Relaxed structures: PbSnO3/Sr0.5Pb0.5HfO3 on LaInO3(001)

Each layer is strained to the substrate's lattice, and an alloy is one ordered cell. In a superlattice, the layers' middles were held while the interfaces relaxed.

Bulk Sr0.5Pb0.5HfO3, strained in its (001) plane, started from a⁻a⁻c⁺ tilts (Sr0.5Pb0.5HfO3), relaxed in r2SCAN:
{"group": "P2_1/m", "cell": {"a": 5.839, "b": 8.148, "c": 5.839, "beta": 90.0}, "sites": [["Hf", "2a", 0, 0, 0], ["Hf", "2d", 0.5, 0, 0.5], ["O", "2e", 0.071, 0.75, 0.009], ["O", "2e", 0.432, 0.75, 0.5089], ["O", "4f", 0.2294, 0.0408, 0.2708], ["O", "4f", 0.2779, 0.0345, 0.7776], ["Pb", "2e", 0.0135, 0.25, 0.51], ["Sr", "2e", 0.496, 0.25, 0.02]]}

Bulk Sr0.5Pb0.5HfO3, strained in its (001) plane, started from a⁻a⁻c⁻ tilts (Sr0.5Pb0.5HfO3), relaxed in r2SCAN:
{"group": "P2/c", "cell": {"a": 5.839, "b": 5.839, "c": 8.135, "beta": 90.0}, "sites": [["Hf", "2c", 0, 0.5, 0], ["Hf", "2d", 0.5, 0, 0], ["O", "2e", 0, 0.4295, 0.75], ["O", "2f", 0.5, 0.0755, 0.75], ["O", "4g", 0.2532, 0.2534, 0.0413], ["O", "4g", 0.2534, 0.2535, 0.4588], ["Pb", "2e", 0, 0.0208, 0.25], ["Sr", "2f", 0.5, 0.4942, 0.25]]}

A superlattice of the two layers (13 Hf, 72 O, 17 Pb, 11 Sn and 7 Sr atoms), relaxed in r2SCAN:
120
Lattice="5.839 0 0 0 5.839 0 0 0 48.5333" pbc="T T T"
O 4.255 1.307 0.198
O 4.497 4.262 0.215
Pb 2.998 0.2 2
O 2.619 2.797 2.016
Pb 5.759 3.151 2.005
O 0.349 5.666 1.995
O 4.327 1.385 3.704
O 4.447 4.306 3.706
Sn 0 0.025 4.011
Sn 2.925 2.937 4.017
O 1.478 1.425 4.316
O 1.447 4.352 4.318
Pb 2.826 0.138 6.009
O 3.305 2.808 6.016
Pb 0.09 3.069 6.007
O 5.458 5.719 6.016
O 1.46 1.459 7.681
O 1.459 4.379 7.681
Sn 0 0 8.019
Sn 2.92 2.92 8.019
O 4.38 1.46 8.356
O 4.379 4.38 8.356
Pb 3.017 0.002 10.024
O 2.521 2.919 10.024
Pb 5.741 2.921 10.024
O 0.398 5.838 10.024
O 4.38 1.46 11.691
O 4.379 4.38 11.691
Sn 0 0 12.028
Sn 2.92 2.92 12.028
O 1.46 1.459 12.366
O 1.459 4.379 12.366
O 5.441 0.001 14.033
Pb 0.098 2.918 14.033
O 3.318 2.92 14.033
Pb 2.822 5.837 14.033
O 1.464 1.467 15.714
O 1.452 4.383 15.708
Sn 2.924 2.917 16.035
Sn 5.835 5.83 16.033
O 4.43 1.526 16.354
O 4.329 4.446 16.357
O 0.358 0.161 18.047
Pb 5.754 2.726 18.049
O 2.55 3.063 18.045
Pb 3.007 5.686 18.05
O 4.436 1.541 19.757
O 4.267 4.508 19.796
Sn 2.913 2.923 20.057
Sn 0.006 5.809 20.061
O 1.474 1.45 20.397
O 1.443 4.382 20.391
Pb 0.108 2.735 22.042
O 5.441 0.127 22.055
O 3.26 2.915 22.052
Sr 2.903 5.813 22.056
O 1.404 1.526 23.782
O 1.574 4.503 23.846
Hf 2.925 2.916 24.097
Hf 0.008 5.782 24.094
O 4.315 1.4 24.404
O 4.393 4.376 24.381
O 0.412 0.166 26.127
Pb 5.778 2.669 26.118
O 2.523 2.933 26.125
Sr 2.949 5.758 26.118
O 4.283 1.379 27.844
O 4.425 4.348 27.865
Hf 2.924 2.935 28.156
Hf 5.837 5.796 28.167
O 1.603 4.54 28.427
O 1.362 1.571 28.486
Sr 2.894 0.096 30.192
O 5.429 0.097 30.197
Pb 0.074 2.803 30.184
O 3.296 2.847 30.199
O 1.34 1.581 31.905
O 1.622 4.54 31.956
Hf 0 0 32.237
Hf 2.92 2.92 32.237
O 4.217 1.299 32.518
O 4.499 4.258 32.569
O 0.415 0.053 34.274
Pb 5.76 2.861 34.274
O 2.522 2.971 34.274
Sr 2.943 5.722 34.274
O 4.217 1.299 36.03
O 4.499 4.258 35.979
Hf 0 0 36.311
Hf 2.92 2.92 36.311
O 1.34 1.581 36.643
O 1.622 4.54 36.593
Sr 2.896 0.117 38.348
O 3.317 2.868 38.348
Pb 0.079 2.978 38.348
O 5.424 5.786 38.348
O 1.356 1.554 40.071
O 1.589 4.507 40.071
Hf 5.83 0.031 40.371
Hf 2.918 2.922 40.381
O 4.202 1.284 40.65
O 4.485 4.266 40.695
O 2.548 3.012 42.414
Pb 5.781 3.11 42.426
O 0.4 5.696 42.418
Sr 2.94 5.754 42.424
O 4.476 4.273 44.148
O 4.229 1.296 44.189
Hf 0.002 0.053 44.449
Hf 2.913 2.91 44.449
O 1.414 1.494 44.721
O 1.559 4.466 44.765
Sr 2.894 0.109 46.484
O 3.289 2.874 46.485
Pb 0.048 3.157 46.494
O 5.436 5.692 46.485
O 1.414 1.487 48.209
O 1.523 4.445 48.189
Sn 0.006 0.033 48.494
Hf 2.906 2.937 48.495
